Relaxed surfaces of Th8Si10Zn5Ga3 (Amm2)

Miller indices refer to the conventional cell with roughly a = 4.2 Å, b = 4.2 Å, c = 60.9 Å. A slab's termination, or an adsorbate's site, needn't be the most stable one. Unless it was free, the lattice is the bulk crystal's, which may come from another functional.

A (001) slab (6 Ga, 20 Si, 16 Th and 10 Zn atoms), relaxed in r2SCAN with the first 36 atoms held:
52
Lattice="5.9125 0 0 0.085 5.9119 0 0 0 46.1342" pbc="T T F"
Si 2.956 0 13.098
Si 0.042 2.956 13.098
Zn 1.499 1.478 14.27
Zn 4.498 4.434 14.27
Th 4.456 1.478 15.453
Th 1.542 4.434 15.453
Si 1.499 1.478 16.661
Si 4.498 4.434 16.661
Zn 2.956 0 17.851
Zn 0.042 2.956 17.851
Th 0 0 19.048
Th 2.999 2.956 19.048
Si 2.956 0 20.244
Si 0.042 2.956 20.244
Zn 1.499 1.478 21.431
Zn 4.498 4.434 21.431
Th 4.456 1.478 22.659
Th 1.542 4.434 22.659
Si 1.499 1.478 23.816
Si 4.498 4.434 23.816
Ga 2.956 0 25.057
Ga 0.042 2.956 25.057
Th 0 0 26.239
Th 2.999 2.956 26.239
Si 2.956 0 27.472
Si 0.042 2.956 27.472
Ga 4.456 1.478 28.663
Ga 1.542 4.434 28.663
Th 1.499 1.478 29.896
Th 4.498 4.434 29.896
Si 4.456 1.478 31.089
Si 1.542 4.434 31.089
Ga 0 0 32.334
Ga 2.999 2.956 32.334
Th 2.956 0 33.597
Th 0.042 2.956 33.597
Si 0.004 0.004 7.974
Zn 1.499 1.478 9.248
Zn 4.505 4.441 9.246
Zn 4.455 1.487 9.273
Zn 1.551 4.433 9.273
Si 2.96 0.004 10.757
Si 0.047 2.96 10.757
Th 3.002 2.959 11.776
Th 0.002 0.002 11.854
Si 0.061 0.06 34.781
Si 2.938 2.896 34.781
Si 4.498 4.434 35.801
Si 1.5 1.478 36.121
Th 4.456 1.478 36.944
Th 1.542 4.434 36.944
Si 4.499 4.435 38.113

A (001) slab (3 Ga, 10 Si, 8 Th and 5 Zn atoms), relaxed in r2SCAN with the first 17 atoms held:
26
Lattice="4.1506 0 0 0 4.2107 0 0 0 44.6852" pbc="T T F"
Zn 0 0 12.821
Th 2.075 2.105 14.004
Si 0 0 15.212
Zn 2.075 0 16.402
Th 0 2.105 17.599
Si 2.075 0 18.795
Zn 0 0 19.982
Th 2.075 2.105 21.21
Si 0 0 22.368
Ga 2.075 0 23.608
Th 0 2.105 24.791
Si 2.075 0 26.023
Ga 2.075 2.105 27.214
Th 0 0 28.447
Si 2.075 2.105 29.64
Ga 0 2.105 30.885
Th 2.075 0 32.148
Zn 0 0 7.742
Zn 2.075 2.105 7.78
Si 2.075 0 9.224
Th 0 2.105 10.404
Si 2.075 0 11.645
Si 0 2.105 33.325
Si 0 0 34.428
Th 2.075 2.105 35.682
Si 0 0 36.709

A (119) slab (12 Ga, 40 Si, 32 Th and 20 Zn atoms), relaxed in r2SCAN with the first 52 atoms held:
104
Lattice="5.9125 0 0 -1.6693 33.2874 0 0 0 25.2936" pbc="T T F"
Si 1.542 27.574 10.52
Zn 2.999 31.413 10.581
Zn 0.212 1.999 10.657
Zn 1.669 5.871 10.733
Ga 3.126 9.786 10.827
Ga 1.627 13.682 10.913
Ga 3.084 17.638 11.025
Th -1.414 28.636 10.983
Th 3.169 3.097 11.136
Si 1.584 21.5 11.096
Th 0.042 32.498 11.054
Th 4.626 6.997 11.224
Th 0.17 10.87 11.3
Zn 0.085 25.639 11.288
Zn 3.041 25.657 11.296
Th 4.583 14.813 11.406
Si 4.668 0.318 11.536
Th 0.127 18.796 11.53
Si 1.542 29.749 11.468
Si 0.212 4.193 11.614
Th 4.541 22.558 11.558
Si 1.669 8.058 11.686
Si 3.126 12 11.792
Si 1.627 15.906 11.883
Si 3.084 19.87 11.998
Si 1.584 23.72 12.064
Si 4.541 26.393 13.229
Zn 0.085 30.232 13.291
Zn 3.211 0.818 13.367
Zn 4.668 4.69 13.443
Ga 0.212 8.605 13.537
Ga 4.626 12.501 13.623
Ga 0.17 16.457 13.735
Th 1.584 27.455 13.692
Th 0.255 1.916 13.845
Si 4.583 20.318 13.806
Th 3.041 31.317 13.764
Th 1.712 5.816 13.933
Th 3.169 9.689 14.009
Zn 0.127 24.476 14.006
Zn 3.084 24.458 13.998
Th 1.669 13.631 14.116
Th 3.126 17.615 14.24
Si -1.372 28.567 14.177
Si 0.085 32.424 14.246
Si 3.211 3.012 14.323
Th 1.627 21.377 14.268
Si 4.668 6.877 14.396
Si 0.212 10.818 14.502
Si 4.626 14.725 14.592
Si 0.17 18.689 14.708
Si 4.583 22.539 14.774
Si -1.413 28.636 7.804
Zn 0.27 32.422 7.883
Zn 3.364 3.08 7.967
Zn 4.81 6.997 8.033
Ga 0.318 10.964 7.994
Ga 4.397 14.895 8.074
Ga 0.304 18.794 8.194
Si 4.513 22.72 8.335
Th 1.519 29.655 8.369
Th 4.626 0.374 8.454
Th 0.152 4.291 8.541
Zn 0.194 26.778 8.494
Zn 2.923 26.78 8.484
Th 1.597 8.217 8.645
Si 1.648 1.469 8.731
Th 3.129 12.123 8.718
Si -1.485 30.88 8.66
Si 3.088 5.406 8.789
Si 4.522 9.335 8.803
Th 1.577 16.034 8.839
Si 0.17 13.252 8.909
Si 4.509 17.176 9.007
Th 3.097 20.017 8.971
Th 1.593 23.737 9.054
Si 0.152 21.057 9.153
Si 4.548 24.932 9.248
Si 1.637 25.112 16.12
Th 4.595 26.231 16.232
Zn 3.159 28.982 16.188
Zn -1.347 32.901 16.172
Zn 1.782 3.51 16.252
Th 0.2 30.079 16.36
Th 3.335 0.705 16.467
Th 4.773 4.602 16.544
Ga 3.333 7.347 16.643
Th 0.253 8.496 16.616
Ga 1.567 11.269 16.746
Th 4.637 12.448 16.707
Si 1.539 19.157 16.697
Ga 3.272 15.237 16.751
Th 0.213 16.413 16.804
Th 4.566 20.308 16.83
Zn 0.017 23.267 16.836
Zn 3.237 23.267 16.824
Si 1.502 27.35 16.837
Si 2.953 31.266 16.881
Si 0.182 1.878 16.963
Si 1.582 5.772 17.048
Si 3.353 9.703 17.165
Si 1.54 13.626 17.268
Si 3.193 17.576 17.428
Si 1.634 21.401 17.453

A (115) slab (12 Ga, 40 Si, 32 Th and 20 Zn atoms), relaxed in r2SCAN with the first 48 atoms held:
104
Lattice="5.9125 0 0 -1.5844 31.3963 0 0 0 29.352" pbc="T T F"
Th 1.627 10.619 12.055
Si 4.583 11.744 12.328
Si 1.584 24.186 12.299
Zn 3.126 5.598 12.36
Th 0.17 6.762 12.642
Th 4.541 25.309 12.571
Si 3.126 7.925 12.923
Ga 3.084 20.37 12.896
Si 1.584 26.54 12.869
Zn 1.669 1.77 12.954
Th 4.626 2.92 13.232
Th 0.127 21.598 13.193
Si 1.669 4.094 13.516
Ga 1.627 16.454 13.468
Si 3.084 22.737 13.469
Si -1.372 29.374 13.556
Th 4.583 17.653 13.759
Th 1.584 30.5 13.829
Si 1.627 18.812 14.039
Si 0.212 0.283 14.114
Ga 3.126 12.602 14.056
Th 0.17 13.751 14.334
Zn 1.669 8.73 14.639
Si 3.126 14.949 14.624
Zn 3.084 27.601 14.647
Zn 0.127 27.62 14.652
Th 4.626 9.923 14.928
Zn 0.212 4.903 15.233
Si 1.669 11.048 15.201
Si 4.583 23.49 15.172
Th 1.627 24.613 15.444
Th 3.169 6.066 15.515
Si 4.583 25.844 15.742
Zn 4.668 1.074 15.826
Si 0.212 7.229 15.796
Ga 0.17 19.674 15.769
Th 1.712 2.224 16.105
Th 3.126 20.903 16.066
Ga 4.626 15.758 16.341
Si 0.17 22.041 16.342
Si 4.668 3.398 16.389
Si 1.627 28.678 16.429
Th 1.669 16.957 16.631
Th -1.329 29.805 16.701
Ga 0.212 11.906 16.929
Si 4.626 18.116 16.912
Si 1.627 30.984 16.987
Th 3.169 13.056 17.207
Si -1.403 30.595 7.902
Th 3.112 0.213 8.325
Si 0.319 1.476 8.501
Zn 0.224 28.893 8.903
Zn 2.931 28.892 8.896
Si 4.494 24.869 9.36
Zn 4.548 2.504 9.885
Ga 0.293 21 9.902
Th 1.6 26.005 9.91
Si -1.357 27.197 9.864
Th 1.561 3.494 10.422
Ga 4.406 17.133 10.47
Th 3.09 22.337 10.465
Si 0.144 23.395 10.459
Si 4.707 4.751 10.725
Si 1.563 30.045 10.814
Th 1.58 18.396 11.02
Si 4.511 19.546 10.997
Ga 0.286 13.237 11.065
Th -1.394 31.156 11.054
Si 3.178 0.984 11.248
Th 3.136 14.515 11.584
Si 0.18 15.654 11.57
Zn 4.806 9.35 11.783
Zn 0.026 28.243 11.782
Zn 3.126 28.265 11.775
Zn 4.681 8.068 17.54
Si 0.289 14.29 17.525
Zn 3.187 26.935 17.562
Zn 0.049 26.95 17.598
Th 1.69 9.25 17.817
Zn 3.192 4.231 18.09
Si 4.584 10.413 18.102
Si 1.54 22.869 18.21
Th 4.571 24.029 18.154
Th 0.251 5.408 18.367
Si 1.63 25.215 18.585
Zn 1.522 0.3 18.664
Si 3.185 6.572 18.69
Th 0.213 20.186 18.798
Th 4.725 1.615 18.897
Ga 3.278 19.016 18.954
Si 3.196 21.441 19.209
Si 1.799 2.665 19.336
Th 4.643 16.261 19.389
Ga 1.558 15.118 19.712
Si 1.539 17.527 19.731
Th 0.241 12.36 19.984
Ga 3.325 11.231 20.294
Si 3.36 13.643 20.29
Zn 1.778 7.392 20.558
Th 4.746 8.507 20.598
Zn 0.084 3.499 20.883
Si 1.551 9.762 20.879
Th 3.286 4.759 21.106
Si 0.15 5.853 21.455

A (113) slab (12 Ga, 40 Si, 32 Th and 20 Zn atoms), relaxed in r2SCAN with the first 36 atoms held:
104
Lattice="5.9125 0 0 1.4144 30.8347 0 0 0 26.9016" pbc="T T F"
Si 5.997 24.426 11.267
Zn 6.04 7.259 11.76
Th 3.084 8.444 11.932
Ga 4.541 18.171 11.852
Th 1.584 19.391 12.029
Zn 3.041 29.398 11.99
Zn 5.997 29.378 11.987
Si 6.04 9.627 12.104
Si 4.541 20.572 12.201
Zn 4.583 3.503 12.707
Ga 6.04 14.39 12.796
Th 1.627 4.674 12.878
Si 1.584 25.335 12.893
Th 3.084 15.56 12.966
Si 4.583 5.869 13.051
Si 6.04 16.78 13.143
Th 4.541 26.478 13.059
Si 1.584 27.732 13.241
Zn 4.583 10.589 13.737
Si 4.541 30.617 13.66
Th 0.17 0.93 13.827
Ga 3.084 21.591 13.842
Th 1.627 11.804 13.914
Si 3.126 2.131 14.002
Th 6.04 22.842 14.024
Si 4.583 12.95 14.08
Si 3.084 24.001 14.193
Zn 3.126 6.834 14.685
Ga 1.627 17.746 14.777
Th 6.082 8.019 14.857
Zn 3.084 28.953 14.912
Zn 6.04 28.973 14.915
Si 3.126 9.202 15.029
Th 4.583 18.966 14.954
Si 1.627 20.147 15.126
Zn 1.669 3.078 15.633
Si 3.08 0.494 7.895
Zn 4.709 11.403 7.945
Ga 3.258 22.435 7.978
Th 0.103 1.559 8.222
Th 1.514 12.644 8.236
Si 3.215 2.814 8.268
Si 4.679 13.799 8.293
Th 6.051 23.671 8.41
Si 2.978 24.824 8.35
Ga 1.412 18.583 8.753
Zn 3.28 7.614 8.876
Th 5.988 8.933 9.12
Si 3.003 10.055 9.083
Si 1.564 21.018 9.107
Zn 2.9 29.749 9.051
Zn 6.138 29.75 9.051
Th 4.527 19.922 9.224
Ga 2.978 14.943 9.547
Zn 1.582 3.932 9.599
Si 4.573 25.805 9.858
Th 4.516 5.052 9.966
Si 1.551 6.314 10.032
Th 6.015 16.014 10.047
Si 3.09 17.319 10.057
Th 1.605 26.886 10.24
Si 4.54 28.224 10.22
Si 0.143 0.254 10.842
Zn 1.603 11.027 10.837
Th 3.101 1.328 10.985
Th 4.544 12.249 11.007
Ga 6.094 21.991 10.964
Si 0.173 2.594 11.079
Si 1.645 13.425 11.135
Th 3.097 23.273 11.143
Ga 3.082 13.967 15.695
Th 4.628 4.254 15.777
Si 4.621 24.888 15.777
Th 6.072 15.167 15.861
Th 1.591 26.082 15.873
Si 1.656 5.455 15.995
Si 4.584 27.267 16.02
Si 3.206 16.373 16.088
Th 3.168 0.505 16.681
Si 1.625 30.137 16.735
Zn 1.701 10.168 16.768
Th 4.671 11.375 16.813
Th 3.133 22.432 16.905
Si 0.244 1.693 17.04
Ga 6.208 21.144 17.049
Si 1.729 12.558 17.18
Si 6.049 23.594 17.195
Th 3.244 7.553 17.713
Zn 6.157 6.447 17.751
Th 1.679 18.484 17.774
Zn 3.236 28.554 17.835
Si 5.991 8.832 17.869
Zn 5.909 28.565 17.888
Si 4.465 19.791 18.008
Ga 4.559 17.399 18.107
Zn 4.44 2.584 18.509
Th 1.763 3.876 18.583
Th 4.574 25.825 18.592
Ga 5.925 13.521 18.696
Th 3.135 14.795 18.66
Si 1.674 24.602 18.745
Si 4.534 4.994 18.801
Si 6.299 15.931 18.894
Si 1.633 26.941 18.922
